Relaxed structures from a DFT study of Co on Si's site at the Frank partial of interstitial type in Si (Fd-3m)

They can include metastable forms and reference structures, such as a clean host or a free molecule. Learned potentials proposed many of the starting structures, and made any amorphous part.

The defect in the dipole's cell (CoSi623, net moment 1 μB), relaxed in r2SCAN:
624
Lattice="20.0514 -20.3168 -0.0005 20.2121 20.3168 -0.0013 0 0 15.3992" pbc="T T T"
Si 25.359 -12.39 0.019
Si 18.652 -9.764 0.017
Si 14.125 -9.159 0.004
Si 20.902 -9.01 0.036
Si 14.14 -6.768 0.043
Si 32.267 -3.966 0.009
Si 25.585 6.777 0.027
Si 18.802 9.023 0.038
Si 21.052 9.77 0.016
Si 14.339 12.398 0.027
Si 25.378 -10.044 0.054
Si 27.664 -9.514 0.095
Si 27.661 -7.128 0.107
Si 20.934 -6.656 0.072
Si 29.925 -6.542 0.115
Si 23.216 -5.963 0.089
Si 16.375 -5.895 0.065
Si 29.937 -4.133 0.148
Si 23.269 -3.586 0.121
Si 16.388 -3.515 0.114
Si 25.565 -2.877 0.142
Si 11.798 -2.812 0.12
Si 18.668 -2.735 0.121
Si 21.055 2.751 0.115
Si 27.985 2.838 0.088
Si 23.34 3.526 0.097
Si 16.457 3.604 0.134
Si 23.347 5.908 0.055
Si 16.5 5.98 0.096
Si 9.776 6.561 0.128
Si 18.78 6.671 0.073
Si 12.042 7.143 0.115
Si 12.04 9.527 0.097
Si 14.326 10.054 0.059
Si 25.624 -0.46 0.222
Si 18.721 -0.363 0.182
Si 21.001 0.379 0.175
Si 14.168 2.895 0.163
Si 9.754 4.163 0.175
Si 14.172 0.474 0.276
Si 11.907 -0.294 0.427
Si 27.914 0.347 0.36
Si 8.284 -1.338 1.477
Si 31.455 1.381 1.511
Si 5.995 -1.137 1.605
Si 33.743 1.176 1.591
Si 19.647 -19.14 1.732
Si 5.926 1.125 1.662
Si 3.813 1.955 1.746
Si 37.686 1.978 1.689
Si 22.06 18.354 1.739
Si 17.551 -16.001 1.84
Si 6.382 -4.77 1.842
Si 8.499 -3.634 1.841
Si 35.853 -1.947 1.768
Si 33.754 -1.089 1.754
Si 31.223 3.67 1.836
Si 33.346 4.763 1.806
Si 22.12 16.011 1.839
Si 19.908 19.165 1.76
Si 24.111 -16.063 1.874
Si 19.748 -15.209 1.858
Si 26.44 -13.252 1.943
Si 13.105 -13.222 1.856
Si 19.751 -12.876 1.898
Si 15.275 -12.231 1.886
Si 21.987 -12.146 1.919
Si 15.283 -9.873 1.923
Si 10.815 -9.573 1.891
Si 17.51 -9.016 1.944
Si 10.859 -7.194 1.89
Si 33.35 -4.763 1.939
Si 35.637 -4.246 1.889
Si 6.357 4.738 1.9
Si 28.877 7.18 1.856
Si 22.202 9.029 1.942
Si 28.906 9.568 1.877
Si 24.432 9.883 1.919
Si 17.702 12.167 1.918
Si 24.434 12.242 1.887
Si 19.939 12.886 1.9
Si 26.617 13.22 1.866
Si 19.926 15.217 1.859
Si 28.741 -10.439 2.025
Si 22.014 -9.809 1.958
Si 24.29 -9.18 1.981
Si 31.002 -7.486 2.03
Si 24.316 -6.816 2.013
Si 17.528 -6.653 1.984
Si 26.596 -6.196 2.037
Si 12.981 -6.03 1.97
Si 19.792 -5.877 2
Si 12.968 -3.594 2.035
Si 19.829 -3.513 2.037
Si 22.122 -2.782 2.049
Si 15.23 -2.734 2.046
Si 24.51 2.752 2.022
Si 19.896 3.53 2.036
Si 26.777 3.611 1.999
Si 19.926 5.895 2
Si 26.745 6.043 1.956
Si 13.11 6.208 2.043
Si 22.191 6.666 1.977
Si 15.392 6.826 2.019
Si 8.694 7.496 2.038
Si 15.414 9.19 1.987
Si 17.687 9.827 1.958
Si 10.956 10.447 2.024
Si 13.262 13.235 1.965
Si 26.64 -3.789 2.065
Si 28.918 -3.139 2.117
Si 22.171 -0.405 2.091
Si 17.575 0.423 2.113
Si 24.456 0.354 2.121
Si 17.605 2.8 2.06
Si 10.79 3.156 2.135
Si 13.071 3.8 2.079
Si 15.306 -0.339 2.171
Si 28.854 -0.7 2.386
Si 10.862 0.718 2.429
Si 8.802 -0.064 3.341
Si 30.885 0.075 3.331
Si 5.012 -1.927 3.551
Si 7.117 1.595 3.588
Si 34.654 1.94 3.59
Si 20.686 -18.345 3.672
Si 32.544 -1.582 3.658
Si 2.853 -1.157 3.656
Si 36.837 -1.141 3.695
Si 2.785 1.157 3.662
Si 36.8 1.173 3.67
Si 18.921 18.353 3.702
Si 20.82 -16.005 3.78
Si 23.04 -15.268 3.801
Si 16.471 -15.225 3.772
Si 23.074 -12.953 3.842
Si 16.435 -12.904 3.811
Si 18.647 -12.098 3.828
Si 11.967 -10.241 3.811
Si 9.71 -6.542 3.805
Si 5.176 -4.218 3.758
Si 9.724 -4.15 3.79
Si 32.258 -3.873 3.839
Si 7.437 3.878 3.822
Si 29.983 4.168 3.777
Si 34.519 4.232 3.751
Si 30.003 6.555 3.795
Si 32.141 7.706 3.786
Si 25.59 9.176 3.848
Si 27.756 10.234 3.806
Si 21.052 12.111 3.829
Si 27.791 12.603 3.792
Si 23.265 12.918 3.809
Si 23.219 15.241 3.769
Si 16.647 15.27 3.816
Si 18.861 16.011 3.788
Si 25.355 -12.394 3.869
Si 25.374 -10.05 3.904
Si 18.654 -9.757 3.867
Si 27.659 -9.52 3.946
Si 14.124 -9.166 3.851
Si 20.902 -9.008 3.886
Si 14.14 -6.773 3.89
Si 20.929 -6.657 3.922
Si 23.208 -5.968 3.94
Si 16.375 -5.898 3.912
Si 23.34 3.529 3.943
Si 23.345 5.911 3.904
Si 16.501 5.981 3.947
Si 18.782 6.672 3.922
Si 25.582 6.784 3.879
Si 18.802 9.025 3.886
Si 12.039 9.524 3.947
Si 21.053 9.77 3.866
Si 14.326 10.047 3.915
Si 14.342 12.388 3.889
Si 16.619 12.957 3.851
Si 27.658 -7.137 3.959
Si 29.923 -6.554 3.971
Si 29.943 -4.156 4.01
Si 23.255 -3.591 3.975
Si 16.389 -3.517 3.961
Si 25.542 -2.882 3.997
Si 11.797 -2.814 3.97
Si 18.67 -2.736 3.966
Si 18.727 -0.364 4.023
Si 21.011 0.38 4.01
Si 21.056 2.753 3.961
Si 27.913 2.83 3.951
Si 14.168 2.895 4.013
Si 16.458 3.605 3.983
Si 9.752 4.16 4.025
Si 9.774 6.558 3.978
Si 12.04 7.141 3.964
Si 25.541 -0.46 4.096
Si 14.171 0.473 4.123
Si 27.801 0.311 4.234
Si 11.906 -0.295 4.276
Si 8.275 -1.338 5.325
Si 31.383 1.356 5.315
Si 5.986 -1.136 5.456
Si 5.899 1.125 5.515
Si 33.666 1.165 5.511
Si 19.717 -19.144 5.625
Si 35.837 -1.941 5.622
Si 33.733 -1.096 5.588
Si 3.777 1.951 5.603
Si 37.784 1.987 5.614
Si 22.069 18.35 5.599
Si 19.921 19.162 5.626
Si 24.107 -16.069 5.723
Si 17.558 -15.989 5.695
Si 19.754 -15.204 5.711
Si 13.089 -13.207 5.72
Si 15.27 -12.23 5.74
Si 10.821 -9.586 5.739
Si 10.862 -7.202 5.737
Si 6.38 -4.775 5.693
Si 35.626 -4.242 5.734
Si 8.496 -3.634 5.69
Si 31.197 3.653 5.684
Si 6.354 4.735 5.749
Si 33.315 4.784 5.685
Si 28.854 7.208 5.732
Si 28.897 9.586 5.738
Si 24.433 12.244 5.739
Si 26.619 13.212 5.717
Si 19.936 15.214 5.716
Si 22.129 16.008 5.693
Si 26.437 -13.255 5.793
Si 19.755 -12.872 5.751
Si 21.989 -12.145 5.77
Si 15.278 -9.873 5.775
Si 22.012 -9.81 5.808
Si 24.288 -9.183 5.83
Si 17.506 -9.017 5.795
Si 17.523 -6.655 5.835
Si 12.982 -6.035 5.819
Si 33.332 -4.729 5.769
Si 26.732 6.044 5.812
Si 22.193 6.667 5.829
Si 22.203 9.03 5.794
Si 15.414 9.188 5.842
Si 17.69 9.818 5.813
Si 24.433 9.885 5.773
Si 17.708 12.154 5.778
Si 19.942 12.883 5.754
Si 13.254 13.261 5.806
Si 28.74 -10.443 5.875
Si 31.003 -7.495 5.881
Si 24.311 -6.819 5.862
Si 26.59 -6.202 5.885
Si 19.786 -5.881 5.85
Si 26.628 -3.795 5.914
Si 12.97 -3.596 5.883
Si 19.819 -3.517 5.889
Si 22.107 -2.786 5.901
Si 15.232 -2.736 5.894
Si 24.482 2.75 5.882
Si 17.606 2.799 5.908
Si 19.897 3.532 5.886
Si 26.743 3.607 5.869
Si 13.071 3.8 5.929
Si 19.927 5.897 5.851
Si 13.11 6.207 5.893
Si 15.392 6.825 5.871
Si 8.691 7.493 5.888
Si 10.956 10.442 5.874
Si 28.906 -3.15 5.965
Si 22.131 -0.409 5.95
Si 15.307 -0.34 6.017
Si 17.578 0.422 5.957
Si 24.395 0.353 5.988
Si 10.79 3.155 5.984
Si 28.818 -0.712 6.238
Si 10.865 0.717 6.277
Si 8.805 -0.063 7.184
Si 30.852 0.089 7.177
Si 5.012 -1.928 7.407
Si 7.122 1.596 7.425
Si 32.525 -1.56 7.508
Si 2.853 -1.157 7.518
Si 36.82 -1.132 7.549
Si 2.781 1.156 7.545
Si 36.763 1.182 7.532
Si 34.609 1.944 7.497
Si 20.682 -18.346 7.583
Si 20.823 -16.005 7.633
Si 16.468 -15.224 7.626
Si 5.175 -4.218 7.61
Si 9.725 -4.151 7.636
Si 29.975 4.163 7.634
Si 34.513 4.239 7.608
Si 30.002 6.552 7.649
Si 27.792 12.602 7.65
Si 23.218 15.242 7.626
Si 18.858 16.016 7.635
Si 18.906 18.359 7.559
Si 23.042 -15.268 7.651
Si 23.075 -12.953 7.693
Si 16.433 -12.903 7.663
Si 25.355 -12.395 7.719
Si 18.646 -12.099 7.679
Si 11.965 -10.24 7.671
Si 18.652 -9.758 7.718
Si 14.122 -9.166 7.705
Si 20.9 -9.01 7.736
Si 14.138 -6.773 7.742
Si 9.711 -6.544 7.651
Si 32.253 -3.856 7.689
Si 7.438 3.879 7.67
Si 25.582 6.781 7.74
Si 32.137 7.709 7.655
Si 18.803 9.025 7.743
Si 25.591 9.174 7.701
Si 21.053 9.77 7.718
Si 27.756 10.232 7.673
Si 21.052 12.111 7.683
Si 14.337 12.409 7.733
Si 23.265 12.919 7.662
Si 16.616 12.963 7.7
Si 16.645 15.277 7.66
Si 25.374 -10.051 7.753
Si 27.659 -9.521 7.795
Si 27.656 -7.139 7.807
Si 20.925 -6.659 7.773
Si 29.921 -6.558 7.816
Si 23.203 -5.972 7.79
Si 16.373 -5.899 7.764
Si 23.245 -3.597 7.825
Si 16.386 -3.518 7.812
Si 25.53 -2.89 7.846
Si 11.799 -2.815 7.818
Si 18.665 -2.738 7.819
Si 21.048 2.752 7.817
Si 27.902 2.824 7.808
Si 23.331 3.53 7.806
Si 16.459 3.602 7.833
Si 23.344 5.911 7.76
Si 16.503 5.978 7.796
Si 9.776 6.56 7.828
Si 18.782 6.672 7.776
Si 12.042 7.142 7.814
Si 12.04 9.525 7.797
Si 14.324 10.062 7.762
Si 29.94 -4.163 7.854
Si 25.506 -0.468 7.939
Si 18.71 -0.365 7.877
Si 20.983 0.38 7.867
Si 14.17 2.895 7.862
Si 9.753 4.161 7.874
Si 14.176 0.473 7.972
Si 11.911 -0.296 8.123
Si 27.757 0.301 8.074
Si 8.286 -1.338 9.172
Si 31.375 1.366 9.152
Si 5.999 -1.137 9.304
Si 33.718 -1.063 9.445
Si 5.931 1.125 9.363
Si 19.625 -19.138 9.511
Si 17.555 -15.998 9.545
Si 6.383 -4.77 9.542
Si 8.501 -3.634 9.538
Si 35.819 -1.927 9.482
Si 33.651 1.202 9.466
Si 3.819 1.956 9.451
Si 37.659 1.978 9.527
Si 31.2 3.657 9.538
Si 22.118 16.013 9.545
Si 22.052 18.356 9.454
Si 19.899 19.168 9.486
Si 24.113 -16.062 9.574
Si 19.751 -15.21 9.56
Si 26.442 -13.25 9.643
Si 13.096 -13.218 9.583
Si 19.75 -12.877 9.602
Si 15.271 -12.231 9.593
Si 21.985 -12.149 9.62
Si 15.279 -9.873 9.628
Si 10.817 -9.577 9.592
Si 17.506 -9.017 9.647
Si 10.86 -7.196 9.587
Si 33.337 -4.701 9.62
Si 35.63 -4.23 9.579
Si 6.358 4.74 9.599
Si 33.329 4.769 9.554
Si 28.876 7.176 9.608
Si 22.203 9.029 9.646
Si 28.906 9.565 9.6
Si 24.432 9.884 9.624
Si 17.7 12.171 9.635
Si 24.434 12.242 9.589
Si 19.938 12.889 9.605
Si 26.618 13.219 9.567
Si 19.923 15.221 9.57
Si 28.745 -10.435 9.725
Si 22.01 -9.814 9.658
Si 24.285 -9.187 9.68
Si 31.007 -7.486 9.729
Si 24.306 -6.826 9.712
Si 17.523 -6.655 9.686
Si 26.584 -6.21 9.733
Si 12.981 -6.031 9.67
Si 19.785 -5.882 9.702
Si 12.969 -3.595 9.733
Si 19.818 -3.518 9.74
Si 15.23 -2.735 9.745
Si 24.491 2.746 9.737
Si 19.895 3.529 9.74
Si 26.763 3.599 9.743
Si 19.926 5.893 9.702
Si 26.744 6.035 9.668
Si 13.111 6.208 9.742
Si 22.191 6.666 9.683
Si 15.393 6.825 9.717
Si 8.695 7.5 9.738
Si 15.414 9.189 9.684
Si 17.686 9.83 9.666
Si 10.96 10.449 9.724
Si 13.254 13.281 9.657
Si 26.615 -3.811 9.761
Si 28.888 -3.169 9.801
Si 22.106 -2.788 9.754
Si 22.115 -0.41 9.798
Si 17.576 0.422 9.815
Si 24.372 0.351 9.831
Si 17.604 2.798 9.761
Si 10.791 3.155 9.833
Si 13.072 3.799 9.778
Si 15.306 -0.339 9.871
Si 28.762 -0.75 10.041
Si 10.87 0.716 10.126
Si 30.799 0.021 10.945
Si 8.813 -0.067 11.036
Si 5.02 -1.928 11.251
Si 7.135 1.596 11.281
Si 20.717 -18.343 11.399
Si 32.553 -1.485 11.406
Si 2.865 -1.157 11.359
Si 36.79 -1.102 11.41
Si 2.808 1.156 11.373
Si 36.545 1.204 11.446
Si 18.877 18.37 11.417
Si 20.827 -16.001 11.482
Si 23.045 -15.261 11.501
Si 16.468 -15.245 11.474
Si 16.428 -12.918 11.515
Si 23.08 -12.946 11.542
Si 18.639 -12.105 11.53
Si 11.966 -10.224 11.517
Si 9.711 -6.542 11.503
Si 5.177 -4.218 11.458
Si 9.726 -4.149 11.488
Si 7.441 3.88 11.521
Si 34.53 4.172 11.465
Si 30.046 6.517 11.525
Si 32.142 7.732 11.503
Si 27.753 10.239 11.517
Si 21.051 12.112 11.53
Si 27.791 12.607 11.496
Si 23.264 12.919 11.509
Si 23.22 15.241 11.471
Si 16.619 15.313 11.531
Si 18.842 16.026 11.49
Si 25.361 -12.386 11.569
Si 25.382 -10.04 11.603
Si 18.651 -9.763 11.568
Si 27.669 -9.506 11.646
Si 14.126 -9.158 11.555
Si 20.899 -9.013 11.586
Si 14.141 -6.768 11.592
Si 20.924 -6.663 11.624
Si 23.202 -5.976 11.64
Si 16.375 -5.895 11.615
Si 32.29 -3.808 11.555
Si 30.07 4.109 11.551
Si 23.346 5.908 11.61
Si 16.501 5.98 11.645
Si 18.781 6.67 11.624
Si 25.583 6.778 11.587
Si 18.802 9.023 11.589
Si 25.591 9.172 11.551
Si 12.04 9.527 11.646
Si 21.052 9.771 11.567
Si 14.326 10.054 11.606
Si 14.338 12.398 11.572
Si 16.608 12.988 11.56
Si 27.673 -7.117 11.657
Si 29.942 -6.532 11.664
Si 29.971 -4.123 11.699
Si 23.245 -3.605 11.678
Si 16.387 -3.515 11.663
Si 25.528 -2.901 11.695
Si 11.799 -2.813 11.669
Si 18.667 -2.736 11.671
Si 18.719 -0.364 11.734
Si 20.997 0.379 11.729
Si 34.296 1.867 11.669
Si 21.052 2.751 11.669
Si 27.965 2.79 11.671
Si 14.168 2.895 11.713
Si 23.336 3.526 11.656
Si 16.457 3.603 11.683
Si 9.755 4.163 11.724
Si 9.777 6.561 11.677
Si 12.043 7.143 11.664
Si 25.476 -0.492 11.768
Si 14.174 0.473 11.825
Si 27.706 0.297 11.882
Si 11.91 -0.295 11.976
Si 30.466 1.307 12.897
Si 8.286 -1.339 13.024
Si 5.998 -1.136 13.153
Si 5.929 1.126 13.211
Si 19.691 -19.146 13.314
Si 35.709 -1.821 13.327
Co 32.757 1.244 13.261
Si 3.816 1.956 13.297
Si 37.744 1.963 13.296
Si 22.07 18.348 13.292
Si 19.924 19.163 13.318
Si 24.113 -16.062 13.423
Si 17.563 -16.01 13.393
Si 19.753 -15.204 13.41
Si 13.113 -13.15 13.428
Si 19.756 -12.872 13.45
Si 15.287 -12.204 13.441
Si 10.817 -9.574 13.441
Si 10.861 -7.194 13.438
Si 6.383 -4.771 13.392
Si 35.584 -4.154 13.438
Si 8.5 -3.635 13.389
Si 33.636 -0.78 13.385
Si 31.464 3.462 13.363
Si 6.359 4.739 13.449
Si 33.401 4.864 13.371
Si 28.871 7.197 13.432
Si 28.903 9.579 13.439
Si 24.434 12.244 13.438
Si 26.618 13.219 13.416
Si 19.926 15.221 13.412
Si 22.123 16.007 13.391
Si 26.442 -13.25 13.493
Si 21.992 -12.139 13.47
Si 15.292 -9.854 13.477
Si 22.021 -9.802 13.508
Si 24.3 -9.168 13.53
Si 17.515 -9.006 13.496
Si 17.53 -6.647 13.536
Si 12.982 -6.03 13.52
Si 33.326 -4.747 13.458
Si 26.751 6.03 13.507
Si 22.19 6.666 13.53
Si 22.202 9.029 13.493
Si 15.413 9.19 13.534
Si 17.687 9.823 13.51
Si 24.431 9.885 13.471
Si 17.703 12.161 13.474
Si 19.938 12.888 13.451
Si 13.258 13.247 13.495
Si 28.743 -10.437 13.573
Si 31.003 -7.485 13.578
Si 24.331 -6.799 13.56
Si 26.62 -6.167 13.582
Si 19.791 -5.876 13.552
Si 26.68 -3.747 13.609
Si 12.969 -3.593 13.584
Si 19.823 -3.513 13.591
Si 28.98 -3.064 13.637
Si 22.112 -2.785 13.605
Si 15.231 -2.734 13.596
Si 24.506 2.742 13.581
Si 17.604 2.799 13.611
Si 19.895 3.53 13.589
Si 26.777 3.587 13.568
Si 13.071 3.8 13.629
Si 19.925 5.894 13.551
Si 13.11 6.208 13.592
Si 15.392 6.826 13.567
Si 8.695 7.498 13.586
Si 10.958 10.448 13.573
Si 22.147 -0.409 13.661
Si 15.306 -0.339 13.722
Si 24.421 0.344 13.699
Si 17.576 0.423 13.666
Si 10.79 3.156 13.684
Si 28.985 -0.54 13.836
Si 10.867 0.717 13.977
Si 31.301 0.197 14.836
Si 34.342 1.802 14.835
Si 8.811 -0.067 14.887
Si 5.019 -1.928 15.1
Si 36.589 1.195 15.145
Si 7.132 1.596 15.131
Si 20.716 -18.342 15.237
Si 32.607 -1.71 15.246
Si 2.863 -1.158 15.206
Si 36.817 -1.111 15.23
Si 2.807 1.155 15.221
Si 30.101 4.103 15.249
Si 18.898 18.362 15.238
Si 20.826 -16.001 15.329
Si 16.449 -15.265 15.316
Si 5.177 -4.218 15.307
Si 9.725 -4.149 15.338
Si 34.517 4.112 15.263
Si 30.044 6.509 15.32
Si 32.138 7.731 15.348
Si 27.79 12.608 15.345
Si 23.22 15.241 15.321
Si 16.625 15.303 15.341
Si 18.848 16.02 15.331
Si 23.044 -15.263 15.351
Si 16.424 -12.932 15.357
Si 23.078 -12.948 15.391
Si 18.637 -12.11 15.377
Si 11.964 -10.225 15.37
Si 9.71 -6.541 15.353
Si 7.439 3.88 15.371
Si 25.592 9.172 15.396
Si 27.752 10.241 15.361
Si 21.051 12.112 15.378
Si 23.264 12.919 15.359
Si 16.61 12.981 15.387
